Relaxed structures from a DFT study of a neutral O atom on N's site in clean GaN(000-1)-2×2 with Ga adatoms

They can include metastable forms and reference structures, such as a clean host or a free molecule. Learned potentials proposed many of the starting structures, and made any amorphous part.

A slab (Ga63H18N62O, net moment 1 μB), relaxed in r2SCAN+rVV10 with the first 45 atoms held:
144
Lattice="11.0051 0 0 -5.5026 9.5307 0 0 0 27.5" pbc="T T F"
H 3.243 0.852 6
H 8.646 2.382 6
H -0.883 3.12 6
H -2.26 4.028 6
H 3.143 5.559 6
H 4.619 6.297 6
H 3.243 7.205 6
H -2.359 8.736 6
H -0.883 9.474 6
N 3.668 0 6.337
N -1.834 3.177 6.337
N 3.668 6.354 6.337
H 9.171 0 6.707
H 0.917 1.588 6.707
H 6.42 1.588 6.707
H 3.668 3.177 6.707
H 0.917 4.765 6.707
H 6.42 4.765 6.707
H -1.834 6.354 6.707
H -4.585 7.942 6.707
H 0.917 7.942 6.707
Ga 3.668 0 8.277
Ga 9.171 0 8.277
Ga 0.917 1.588 8.277
Ga 6.42 1.588 8.277
Ga -1.834 3.177 8.277
Ga 3.668 3.177 8.277
Ga 0.917 4.765 8.277
Ga 6.42 4.765 8.277
Ga -1.834 6.354 8.277
Ga 3.668 6.354 8.277
Ga -4.585 7.942 8.277
Ga 0.917 7.942 8.277
N 1.834 0 8.915
N 7.337 0 8.915
N -0.917 1.588 8.915
N 4.586 1.588 8.915
N 1.834 3.177 8.915
N 7.337 3.177 8.915
N -0.917 4.765 8.915
N 4.585 4.765 8.915
N -3.668 6.354 8.915
N 1.834 6.354 8.915
N -0.917 7.942 8.915
N 4.585 7.942 8.915
Ga 7.334 0.003 10.847
Ga 1.834 3.177 10.848
Ga -3.664 6.353 10.847
Ga 1.839 0.001 10.861
Ga -0.919 1.593 10.861
Ga 4.584 1.586 10.868
Ga 7.341 3.175 10.862
Ga -0.918 4.763 10.868
Ga 4.582 4.766 10.861
Ga 1.837 6.352 10.861
Ga -0.921 7.945 10.862
Ga 4.584 7.939 10.867
N 9.168 0.005 11.498
N 0.917 1.588 11.503
N 6.42 1.591 11.513
N 3.665 3.178 11.507
N 9.17 3.176 11.517
N 0.919 4.763 11.507
N 6.421 4.764 11.495
N 3.666 6.349 11.512
N -1.832 6.356 11.513
N -4.58 7.942 11.498
N 0.916 7.943 11.495
N -1.834 9.529 11.517
Ga 9.162 0.011 13.438
Ga 0.919 1.591 13.444
Ga 6.425 4.763 13.431
Ga -4.572 7.94 13.438
Ga 0.912 7.945 13.431
Ga 3.669 -0.001 13.464
Ga 6.42 1.593 13.461
Ga -1.835 3.177 13.464
Ga 3.659 3.178 13.452
Ga 0.922 4.758 13.452
Ga 3.662 6.343 13.457
Ga -1.831 6.356 13.461
N 4.589 7.949 14.029
N 1.828 0.005 14.099
N -0.91 1.586 14.099
N 4.581 1.596 14.083
N 1.829 3.168 14.128
N 7.333 3.188 14.112
N -0.909 4.765 14.083
N 4.602 4.755 14.092
N 7.333 6.342 14.105
N 1.817 6.363 14.092
N -0.906 7.945 14.112
N 1.826 9.522 14.105
Ga 4.595 7.958 15.94
Ga 1.822 0.009 16.046
Ga -0.903 1.582 16.046
Ga 4.57 1.616 16.018
Ga 4.619 4.734 16.038
Ga -0.885 4.766 16.018
Ga 1.79 6.367 16.038
Ga 1.828 3.166 16.096
Ga 7.332 3.201 16.066
Ga 7.333 6.326 16.058
Ga -0.894 7.95 16.066
Ga 1.812 9.513 16.058
N 3.669 6.354 16.5
N 3.665 0.01 16.628
N 6.414 1.595 16.633
N -1.824 3.179 16.628
N -1.826 6.352 16.633
N 6.409 7.933 16.622
N 3.666 9.517 16.622
N 3.664 3.195 16.702
N 0.935 4.771 16.702
N 0.903 1.564 16.811
N 6.424 4.767 16.846
N 0.916 7.947 16.846
Ga 3.708 6.422 18.356
Ga 3.721 0.139 18.546
Ga -1.741 3.292 18.546
Ga 6.292 7.912 18.544
Ga 3.706 9.405 18.544
Ga 6.273 1.623 18.554
Ga -1.731 6.244 18.554
Ga 3.687 3.175 18.685
Ga 0.906 4.78 18.685
Ga 0.879 1.523 18.833
Ga 6.427 4.782 18.925
Ga 0.928 7.957 18.925
O 1.819 3.15 19.17
N 4.544 7.87 19.206
N 7.383 0.124 19.306
N 4.554 1.634 19.253
N 9.966 1.568 19.291
N 7.411 3.093 19.303
N -0.862 4.761 19.253
N 4.48 4.852 19.313
N 1.962 6.306 19.313
N -3.584 6.456 19.306
N -1.027 7.965 19.303
N -3.625 9.414 19.291
Ga 8.252 1.603 20.235
Ga -2.738 7.948 20.235
Ga 3.314 5.74 20.692

A slab (Ga63H18N62O, net moment 1 μB), relaxed in r2SCAN+rVV10 with the first 45 atoms held:
144
Lattice="11.0051 0 0 -5.5026 9.5307 0 0 0 27.5" pbc="T T F"
H 3.243 0.852 6
H 8.646 2.382 6
H -0.883 3.12 6
H -2.26 4.028 6
H 3.143 5.559 6
H 4.619 6.297 6
H 3.243 7.205 6
H -2.359 8.736 6
H -0.883 9.474 6
N 3.668 0 6.337
N -1.834 3.177 6.337
N 3.668 6.354 6.337
H 9.171 0 6.707
H 0.917 1.588 6.707
H 6.42 1.588 6.707
H 3.668 3.177 6.707
H 0.917 4.765 6.707
H 6.42 4.765 6.707
H -1.834 6.354 6.707
H -4.585 7.942 6.707
H 0.917 7.942 6.707
Ga 3.668 0 8.277
Ga 9.171 0 8.277
Ga 0.917 1.588 8.277
Ga 6.42 1.588 8.277
Ga -1.834 3.177 8.277
Ga 3.668 3.177 8.277
Ga 0.917 4.765 8.277
Ga 6.42 4.765 8.277
Ga -1.834 6.354 8.277
Ga 3.668 6.354 8.277
Ga -4.585 7.942 8.277
Ga 0.917 7.942 8.277
N 1.834 0 8.915
N 7.337 0 8.915
N -0.917 1.588 8.915
N 4.586 1.588 8.915
N 1.834 3.177 8.915
N 7.337 3.177 8.915
N -0.917 4.765 8.915
N 4.585 4.765 8.915
N -3.668 6.354 8.915
N 1.834 6.354 8.915
N -0.917 7.942 8.915
N 4.585 7.942 8.915
Ga 7.338 0 10.848
Ga 1.834 3.179 10.849
Ga -3.667 6.355 10.849
Ga 4.584 1.587 10.867
Ga 10.085 1.591 10.861
Ga 7.341 3.177 10.86
Ga -0.917 4.763 10.869
Ga 4.582 4.769 10.861
Ga 1.838 6.351 10.862
Ga -0.919 7.943 10.86
Ga 4.584 7.939 10.869
Ga -3.666 9.529 10.86
N 9.171 0.002 11.508
N 0.916 1.588 11.497
N 6.423 1.589 11.504
N 3.667 3.181 11.506
N 9.17 3.174 11.514
N 0.92 4.766 11.511
N 6.419 4.765 11.497
N -1.835 6.356 11.508
N 3.667 6.351 11.517
N -4.583 7.943 11.508
N 0.917 7.941 11.497
N -1.836 9.528 11.509
Ga 0.917 1.591 13.434
Ga 6.428 1.589 13.445
Ga 3.663 3.187 13.45
Ga 6.418 4.767 13.434
Ga 0.919 7.938 13.434
Ga 9.17 0.004 13.454
Ga 9.17 3.173 13.459
Ga 0.924 4.767 13.459
Ga 3.663 6.348 13.464
Ga -1.837 6.357 13.454
Ga -4.582 7.941 13.454
Ga -1.838 9.524 13.45
N 1.828 0.01 14.102
N -0.905 1.587 14.107
N 4.585 1.59 14.051
N 1.829 3.165 14.108
N 7.33 3.187 14.101
N -0.917 4.766 14.07
N 4.598 4.764 14.11
N 7.331 6.343 14.105
N 1.827 6.365 14.115
N -0.905 7.943 14.102
N 4.585 7.942 14.07
N 1.827 9.521 14.1
Ga 1.808 0.026 16.048
Ga 4.578 1.601 15.965
Ga 7.327 3.212 16.048
Ga -0.904 4.766 16
Ga -0.881 7.938 16.049
Ga 4.579 7.931 15.999
Ga 1.819 9.497 16.048
Ga -0.893 1.585 16.059
Ga 1.814 3.156 16.064
Ga 4.614 4.772 16.066
Ga 7.327 6.332 16.058
Ga 1.826 6.367 16.079
N 3.673 0.013 16.609
N 6.407 1.59 16.609
N 3.674 3.167 16.629
N 9.168 3.176 16.624
N 0.918 4.761 16.644
N -1.829 6.359 16.625
N 3.672 6.351 16.644
N -4.583 7.944 16.625
N 3.661 9.529 16.625
N 0.912 1.582 16.849
N 6.428 4.766 16.849
N 0.914 7.947 16.851
Ga 3.69 0.048 18.497
Ga 6.367 1.594 18.497
Ga 3.66 3.191 18.542
Ga -1.769 3.288 18.544
Ga -1.76 6.248 18.544
Ga 6.291 7.941 18.544
Ga 3.723 9.413 18.543
Ga 0.851 4.758 18.597
Ga 3.708 6.407 18.597
Ga 0.923 1.616 18.944
Ga 6.393 4.773 18.944
Ga 0.94 7.903 18.947
O 4.579 1.6 19.06
N -0.904 4.765 19.229
N 4.579 7.931 19.229
N 7.365 0.116 19.317
N 9.964 1.583 19.307
N 7.375 3.063 19.317
N 1.907 3.258 19.331
N 4.479 4.742 19.331
N 1.896 6.246 19.325
N -3.602 6.458 19.307
N -1.032 7.976 19.317
N -3.589 9.44 19.316
Ga 8.271 1.587 20.259
Ga -2.759 7.927 20.26
Ga 2.74 4.785 20.568

A slab (Ga63H18N62O, net moment 1 μB), relaxed in r2SCAN+rVV10 with the first 45 atoms held:
144
Lattice="11.0051 0 0 -5.5026 9.5307 0 0 0 27.5" pbc="T T F"
H 3.243 0.852 6
H 8.646 2.382 6
H -0.883 3.12 6
H -2.26 4.028 6
H 3.143 5.559 6
H 4.619 6.297 6
H 3.243 7.205 6
H -2.359 8.736 6
H -0.883 9.474 6
N 3.668 0 6.337
N -1.834 3.177 6.337
N 3.668 6.354 6.337
H 9.171 0 6.707
H 0.917 1.588 6.707
H 6.42 1.588 6.707
H 3.668 3.177 6.707
H 0.917 4.765 6.707
H 6.42 4.765 6.707
H -1.834 6.354 6.707
H -4.585 7.942 6.707
H 0.917 7.942 6.707
Ga 3.668 0 8.277
Ga 9.171 0 8.277
Ga 0.917 1.588 8.277
Ga 6.42 1.588 8.277
Ga -1.834 3.177 8.277
Ga 3.668 3.177 8.277
Ga 0.917 4.765 8.277
Ga 6.42 4.765 8.277
Ga -1.834 6.354 8.277
Ga 3.668 6.354 8.277
Ga -4.585 7.942 8.277
Ga 0.917 7.942 8.277
N 1.834 0 8.915
N 7.337 0 8.915
N -0.917 1.588 8.915
N 4.586 1.588 8.915
N 1.834 3.177 8.915
N 7.337 3.177 8.915
N -0.917 4.765 8.915
N 4.585 4.765 8.915
N -3.668 6.354 8.915
N 1.834 6.354 8.915
N -0.917 7.942 8.915
N 4.585 7.942 8.915
Ga 7.334 0.001 10.85
Ga 1.836 3.18 10.848
Ga -3.666 6.352 10.85
Ga 4.588 1.587 10.866
Ga 10.084 1.591 10.859
Ga 7.337 3.176 10.862
Ga -0.919 4.767 10.866
Ga 4.584 4.77 10.863
Ga 1.839 6.355 10.863
Ga -0.918 7.942 10.862
Ga 4.582 7.936 10.866
Ga -3.664 9.528 10.859
N 9.169 0 11.501
N 0.917 1.588 11.49
N 6.424 1.59 11.516
N 3.671 3.18 11.504
N 9.168 3.178 11.507
N 0.918 4.769 11.504
N 6.419 4.764 11.506
N 3.666 6.35 11.523
N -1.835 6.357 11.516
N -4.585 7.94 11.501
N 0.917 7.941 11.505
N -1.832 9.528 11.507
Ga 0.919 1.591 13.424
Ga 3.675 3.184 13.447
Ga 9.162 3.183 13.447
Ga 0.92 4.775 13.447
Ga 6.417 4.765 13.448
Ga 0.918 7.94 13.448
Ga 6.419 7.932 13.441
Ga -1.825 9.526 13.446
Ga 3.659 9.525 13.441
Ga 6.428 1.589 13.465
Ga 3.663 6.344 13.475
Ga -1.838 6.361 13.465
N 1.832 0.003 14.07
N -0.913 1.588 14.07
N 4.584 1.589 14.074
N 1.832 3.173 14.078
N 7.335 3.189 14.117
N -0.916 4.764 14.074
N 4.598 4.76 14.123
N 7.328 6.346 14.115
N 1.824 6.362 14.123
N -0.906 7.947 14.117
N 4.586 7.944 14.071
N 1.832 9.519 14.115
Ga 4.576 1.6 16.006
Ga 10.063 1.586 15.994
Ga 1.85 3.204 16.013
Ga -0.902 4.764 16.007
Ga 4.581 7.934 16.003
Ga -3.658 9.508 15.994
Ga 7.329 3.204 16.074
Ga 4.605 4.759 16.09
Ga 7.321 6.331 16.073
Ga 1.819 6.368 16.09
Ga -0.89 7.949 16.074
Ga 1.822 9.506 16.073
N 3.645 0.013 16.642
N 9.19 0.011 16.641
O 0.914 1.582 16.573
N 6.417 1.59 16.626
N -1.811 3.163 16.642
N -1.831 6.352 16.626
N 3.67 6.357 16.637
N -4.585 7.964 16.641
N 3.647 3.165 16.661
N 0.918 4.741 16.661
N 6.426 4.765 16.859
N 0.914 7.947 16.859
Ga 6.286 1.593 18.547
Ga -1.763 6.24 18.547
Ga 3.709 0.125 18.572
Ga 3.683 3.109 18.626
Ga -1.746 3.275 18.572
Ga 0.851 4.745 18.626
Ga 3.703 6.414 18.587
Ga 6.29 7.953 18.571
Ga 3.743 9.423 18.57
Ga 6.384 4.764 18.962
Ga 0.934 7.91 18.963
N 4.579 1.601 19.239
N -0.903 4.766 19.239
N 4.577 7.926 19.235
N 7.398 0.107 19.309
N 7.408 3.071 19.309
N 4.461 4.764 19.323
N 1.896 6.245 19.324
N -3.606 6.461 19.31
N -1.044 7.951 19.31
N 9.99 1.58 19.401
N 1.877 3.252 19.404
N -3.627 9.442 19.401
Ga 0.93 1.611 19.497
Ga 8.215 1.586 20.267
Ga -2.734 7.907 20.269
Ga 2.791 4.832 20.571

A slab (Ga63H18N62O, net moment 1 μB), relaxed in r2SCAN+rVV10 with the first 45 atoms held:
144
Lattice="11.0051 0 0 -5.5026 9.5307 0 0 0 27.5" pbc="T T F"
H 3.243 0.852 6
H 8.646 2.382 6
H -0.883 3.12 6
H -2.26 4.028 6
H 3.143 5.559 6
H 4.619 6.297 6
H 3.243 7.205 6
H -2.359 8.736 6
H -0.883 9.474 6
N 3.668 0 6.337
N -1.834 3.177 6.337
N 3.668 6.354 6.337
H 9.171 0 6.707
H 0.917 1.588 6.707
H 6.42 1.588 6.707
H 3.668 3.177 6.707
H 0.917 4.765 6.707
H 6.42 4.765 6.707
H -1.834 6.354 6.707
H -4.585 7.942 6.707
H 0.917 7.942 6.707
Ga 3.668 0 8.277
Ga 9.171 0 8.277
Ga 0.917 1.588 8.277
Ga 6.42 1.588 8.277
Ga -1.834 3.177 8.277
Ga 3.668 3.177 8.277
Ga 0.917 4.765 8.277
Ga 6.42 4.765 8.277
Ga -1.834 6.354 8.277
Ga 3.668 6.354 8.277
Ga -4.585 7.942 8.277
Ga 0.917 7.942 8.277
N 1.834 0 8.915
N 7.337 0 8.915
N -0.917 1.588 8.915
N 4.586 1.588 8.915
N 1.834 3.177 8.915
N 7.337 3.177 8.915
N -0.917 4.765 8.915
N 4.585 4.765 8.915
N -3.668 6.354 8.915
N 1.834 6.354 8.915
N -0.917 7.942 8.915
N 4.585 7.942 8.915
Ga 1.836 3.179 10.848
Ga -3.667 6.352 10.85
Ga 7.335 0.001 10.851
Ga 4.589 1.586 10.866
Ga 10.083 1.591 10.86
Ga 7.338 3.176 10.863
Ga -0.921 4.766 10.866
Ga 4.585 4.77 10.862
Ga 1.838 6.355 10.862
Ga -0.918 7.942 10.862
Ga 4.582 7.937 10.867
Ga -3.664 9.528 10.86
N 9.169 0 11.504
N 0.916 1.588 11.49
N 6.424 1.589 11.517
N 3.671 3.179 11.5
N 9.168 3.177 11.51
N 0.918 4.769 11.501
N 6.419 4.764 11.505
N -1.836 6.357 11.515
N 3.666 6.35 11.521
N -4.585 7.94 11.501
N 0.917 7.942 11.505
N -1.832 9.528 11.506
Ga 0.914 1.588 13.424
Ga 3.678 3.182 13.441
Ga 0.916 4.776 13.442
Ga 6.421 4.763 13.447
Ga 0.919 7.944 13.447
Ga 6.419 7.932 13.442
Ga -1.825 9.526 13.446
Ga 3.659 9.528 13.447
Ga 6.431 1.589 13.47
Ga 9.161 3.179 13.452
Ga 3.664 6.347 13.47
Ga -1.838 6.361 13.465
N 1.832 0.003 14.07
N -0.912 1.588 14.081
N 4.585 1.589 14.07
N 1.833 3.174 14.068
N 7.334 3.19 14.123
N -0.917 4.764 14.073
N 4.597 4.761 14.116
N 7.327 6.347 14.115
N 1.824 6.361 14.116
N -0.906 7.945 14.116
N 4.586 7.944 14.073
N 1.832 9.518 14.121
Ga 4.595 1.589 16.002
Ga 10.056 1.588 16.015
Ga 1.849 3.198 15.993
Ga -0.923 4.752 16.006
Ga 4.58 7.956 16.006
Ga -3.654 9.51 15.994
Ga 7.332 3.197 16.089
Ga 4.613 4.763 16.073
Ga 7.317 6.334 16.073
Ga 1.814 6.373 16.074
Ga -0.89 7.944 16.073
Ga 1.83 9.511 16.088
N 3.649 0.011 16.639
O 0.925 1.589 16.572
N 6.416 1.588 16.636
N 3.649 3.166 16.639
N 0.918 4.739 16.641
N -1.835 6.35 16.625
N 3.668 6.357 16.625
N -4.585 7.969 16.641
N 9.191 0.012 16.661
N -1.814 3.165 16.661
N 6.417 4.771 16.859
N 0.914 7.937 16.859
Ga -1.771 6.235 18.546
Ga 3.731 6.472 18.546
Ga 3.725 0.118 18.569
Ga 6.35 1.588 18.585
Ga 3.724 3.059 18.569
Ga -1.782 3.222 18.628
Ga 0.788 4.738 18.571
Ga 6.29 7.97 18.571
Ga 3.72 9.485 18.628
Ga 6.438 4.735 18.962
Ga 0.936 7.973 18.962
N 4.603 1.588 19.234
N -0.924 4.753 19.238
N 4.578 7.954 19.239
N 7.4 0.108 19.324
N 7.4 3.069 19.323
N 4.462 4.766 19.308
N 1.89 6.239 19.308
N -3.612 6.468 19.309
N -1.041 7.942 19.308
N 10.003 1.588 19.4
N 1.89 3.258 19.4
N -3.612 9.45 19.399
Ga 0.891 1.589 19.495
Ga 2.772 4.798 20.267
Ga -2.73 7.91 20.266
Ga 8.164 1.588 20.574

A slab (Ga63H18N62O, net moment 1 μB), relaxed in r2SCAN+rVV10 with the first 45 atoms held:
144
Lattice="11.0051 0 0 -5.5026 9.5307 0 0 0 27.5" pbc="T T F"
H 3.243 0.852 6
H 8.646 2.382 6
H -0.883 3.12 6
H -2.26 4.028 6
H 3.143 5.559 6
H 4.619 6.297 6
H 3.243 7.205 6
H -2.359 8.736 6
H -0.883 9.474 6
N 3.668 0 6.337
N -1.834 3.177 6.337
N 3.668 6.354 6.337
H 9.171 0 6.707
H 0.917 1.588 6.707
H 6.42 1.588 6.707
H 3.668 3.177 6.707
H 0.917 4.765 6.707
H 6.42 4.765 6.707
H -1.834 6.354 6.707
H -4.585 7.942 6.707
H 0.917 7.942 6.707
Ga 3.668 0 8.277
Ga 9.171 0 8.277
Ga 0.917 1.588 8.277
Ga 6.42 1.588 8.277
Ga -1.834 3.177 8.277
Ga 3.668 3.177 8.277
Ga 0.917 4.765 8.277
Ga 6.42 4.765 8.277
Ga -1.834 6.354 8.277
Ga 3.668 6.354 8.277
Ga -4.585 7.942 8.277
Ga 0.917 7.942 8.277
N 1.834 0 8.915
N 7.337 0 8.915
N -0.917 1.588 8.915
N 4.586 1.588 8.915
N 1.834 3.177 8.915
N 7.337 3.177 8.915
N -0.917 4.765 8.915
N 4.585 4.765 8.915
N -3.668 6.354 8.915
N 1.834 6.354 8.915
N -0.917 7.942 8.915
N 4.585 7.942 8.915
Ga 7.338 0.001 10.849
Ga 1.834 3.179 10.848
Ga -3.667 6.355 10.849
Ga 4.584 1.586 10.866
Ga 10.085 1.591 10.861
Ga 7.34 3.176 10.861
Ga -0.918 4.763 10.868
Ga 4.582 4.768 10.86
Ga 1.838 6.352 10.862
Ga -0.92 7.944 10.861
Ga 4.584 7.939 10.868
Ga -3.665 9.529 10.861
N 3.668 -0.001 11.513
N 9.171 0.002 11.507
N 0.918 1.59 11.497
N 6.42 1.59 11.508
N 3.668 3.18 11.511
N 9.17 3.174 11.511
N 0.921 4.764 11.511
N 6.417 4.764 11.497
N 3.667 6.349 11.517
N -1.835 6.356 11.507
N -4.583 7.943 11.505
N 0.917 7.941 11.495
Ga 0.917 1.586 13.433
Ga 6.422 4.764 13.433
Ga 0.917 7.942 13.433
Ga 9.168 0.004 13.453
Ga 6.429 1.591 13.451
Ga -1.833 3.173 13.456
Ga 3.665 3.184 13.451
Ga 0.925 4.77 13.457
Ga 3.66 6.35 13.462
Ga -1.836 6.358 13.453
Ga -4.583 7.939 13.451
Ga -1.841 9.524 13.456
N 1.825 0.008 14.097
N -0.903 1.588 14.102
N 4.581 1.597 14.074
N 1.836 3.164 14.119
N 7.333 3.188 14.097
N -0.914 4.766 14.065
N 4.595 4.757 14.121
N 7.33 6.342 14.1
N 1.826 6.367 14.107
N -0.906 7.944 14.1
N 4.584 7.94 14.065
N 1.826 9.522 14.099
Ga 1.808 0.016 16.048
Ga 4.611 1.545 15.985
Ga 7.336 3.207 16.048
Ga -0.908 4.769 15.996
Ga 4.578 7.936 15.996
Ga -0.894 1.584 16.057
Ga 1.757 3.152 16.058
Ga 4.646 4.82 16.059
Ga 7.329 6.331 16.056
Ga 1.817 6.382 16.068
Ga -0.888 7.94 16.055
Ga 1.821 9.504 16.054
N 3.657 0.008 16.608
N 6.418 1.602 16.608
N -1.828 3.178 16.616
O 3.667 3.179 16.611
N 0.928 4.767 16.632
N 3.662 6.345 16.632
N -1.832 6.355 16.617
N 6.416 7.937 16.616
N 3.666 9.529 16.617
N 0.926 1.583 16.842
N 6.421 4.755 16.842
N 0.911 7.952 16.843
Ga 3.709 0.098 18.532
Ga 6.314 1.602 18.532
Ga -1.764 3.288 18.543
Ga -1.766 6.249 18.545
Ga 6.288 7.937 18.543
Ga 3.725 9.419 18.545
Ga 0.845 4.774 18.588
Ga 3.697 6.42 18.588
Ga 3.696 3.129 18.711
Ga 0.925 1.612 18.968
Ga 6.395 4.77 18.967
Ga 0.925 7.929 18.959
N 4.581 1.596 19.142
N -0.902 4.769 19.213
N 4.575 7.931 19.213
N 7.39 0.114 19.301
N 9.968 1.586 19.299
N 7.401 3.08 19.302
N 1.882 3.282 19.304
N 4.47 4.776 19.303
N 1.885 6.266 19.312
N -3.607 6.456 19.3
N -1.042 7.953 19.3
N -3.617 9.427 19.302
Ga 8.259 1.593 20.241
Ga -2.758 7.94 20.241
Ga 2.707 4.842 20.555

A slab (Ga63H18N62O, net moment 1 μB), relaxed in r2SCAN+rVV10 with the first 45 atoms held:
144
Lattice="11.0051 0 0 -5.5026 9.5307 0 0 0 27.5" pbc="T T F"
H 3.243 0.852 6
H 8.646 2.382 6
H -0.883 3.12 6
H -2.26 4.028 6
H 3.143 5.559 6
H 4.619 6.297 6
H 3.243 7.205 6
H -2.359 8.736 6
H -0.883 9.474 6
N 3.668 0 6.337
N -1.834 3.177 6.337
N 3.668 6.354 6.337
H 9.171 0 6.707
H 0.917 1.588 6.707
H 6.42 1.588 6.707
H 3.668 3.177 6.707
H 0.917 4.765 6.707
H 6.42 4.765 6.707
H -1.834 6.354 6.707
H -4.585 7.942 6.707
H 0.917 7.942 6.707
Ga 3.668 0 8.277
Ga 9.171 0 8.277
Ga 0.917 1.588 8.277
Ga 6.42 1.588 8.277
Ga -1.834 3.177 8.277
Ga 3.668 3.177 8.277
Ga 0.917 4.765 8.277
Ga 6.42 4.765 8.277
Ga -1.834 6.354 8.277
Ga 3.668 6.354 8.277
Ga -4.585 7.942 8.277
Ga 0.917 7.942 8.277
N 1.834 0 8.915
N 7.337 0 8.915
N -0.917 1.588 8.915
N 4.586 1.588 8.915
N 1.834 3.177 8.915
N 7.337 3.177 8.915
N -0.917 4.765 8.915
N 4.585 4.765 8.915
N -3.668 6.354 8.915
N 1.834 6.354 8.915
N -0.917 7.942 8.915
N 4.585 7.942 8.915
Ga 1.836 3.179 10.845
Ga 7.337 0.001 10.851
Ga 4.586 1.58 10.867
Ga 10.078 1.592 10.859
Ga 7.336 3.175 10.862
Ga -0.924 4.761 10.867
Ga 4.584 4.774 10.86
Ga -3.667 6.355 10.851
Ga 1.843 6.357 10.86
Ga -0.918 7.941 10.862
Ga 4.585 7.942 10.87
Ga -3.66 9.524 10.859
N 9.172 0.005 11.507
N 0.921 1.595 11.501
N 6.419 1.589 11.507
N 3.661 3.18 11.514
N 9.167 3.174 11.51
N 0.924 4.76 11.514
N 6.416 4.764 11.495
N -1.833 6.354 11.507
N 3.668 6.353 11.512
N -4.582 7.946 11.507
N 0.918 7.939 11.495
N -1.835 9.526 11.51
Ga 0.884 1.531 13.418
Ga 3.736 3.185 13.442
Ga 0.89 4.828 13.442
Ga 6.421 4.768 13.439
Ga 0.918 7.945 13.439
Ga 9.164 0.002 13.459
Ga 6.428 1.586 13.459
Ga 9.158 3.172 13.458
Ga -1.841 6.36 13.459
Ga 3.669 6.355 13.464
Ga -4.581 7.937 13.459
Ga -1.832 9.517 13.458
N 1.834 0.021 14.099
N -0.899 1.598 14.099
N 4.574 1.587 14.063
O 1.828 3.166 14.086
N 7.327 3.187 14.097
N -0.912 4.755 14.063
N 4.588 4.766 14.106
N 7.331 6.343 14.098
N 1.833 6.356 14.106
N -0.903 7.939 14.097
N 4.587 7.945 14.061
N 1.828 9.52 14.098
Ga 4.581 1.587 16.009
Ga -0.917 4.761 16.009
Ga 4.579 7.932 16.005
Ga 1.82 0.013 16.069
Ga -0.899 1.582 16.069
Ga 7.319 3.201 16.066
Ga 4.61 4.769 16.088
Ga 7.322 6.323 16.068
Ga 1.825 6.377 16.088
Ga -0.887 7.939 16.066
Ga 1.815 9.502 16.068
Ga 1.818 3.148 16.196
N 6.417 1.587 16.607
N 3.666 3.172 16.606
N 9.168 3.172 16.609
N 0.914 4.761 16.606
N -1.834 6.351 16.607
N 3.668 6.353 16.623
N 6.418 7.937 16.609
N -1.837 9.526 16.609
N 3.665 9.526 16.609
N 0.907 1.571 16.821
N 6.423 4.762 16.836
N 0.912 7.943 16.836
Ga 3.724 0.108 18.541
Ga 6.295 1.591 18.539
Ga -1.769 3.279 18.541
Ga -1.769 6.247 18.539
Ga 6.29 7.932 18.541
Ga 3.725 9.413 18.541
Ga 3.705 3.119 18.6
Ga 0.848 4.768 18.6
Ga 3.701 6.41 18.589
Ga 0.927 1.606 18.999
Ga 6.389 4.763 18.969
Ga 0.93 7.914 18.97
N 4.578 1.598 19.195
N -0.906 4.763 19.195
N 4.577 7.927 19.205
N 7.391 0.103 19.296
N 9.967 1.58 19.298
N 7.4 3.072 19.297
N 1.888 3.27 19.29
N 4.47 4.763 19.304
N 1.89 6.253 19.304
N -3.606 6.452 19.297
N -1.039 7.945 19.297
N -3.616 9.422 19.298
Ga 8.25 1.584 20.234
Ga -2.754 7.937 20.235
Ga 2.756 4.775 20.539
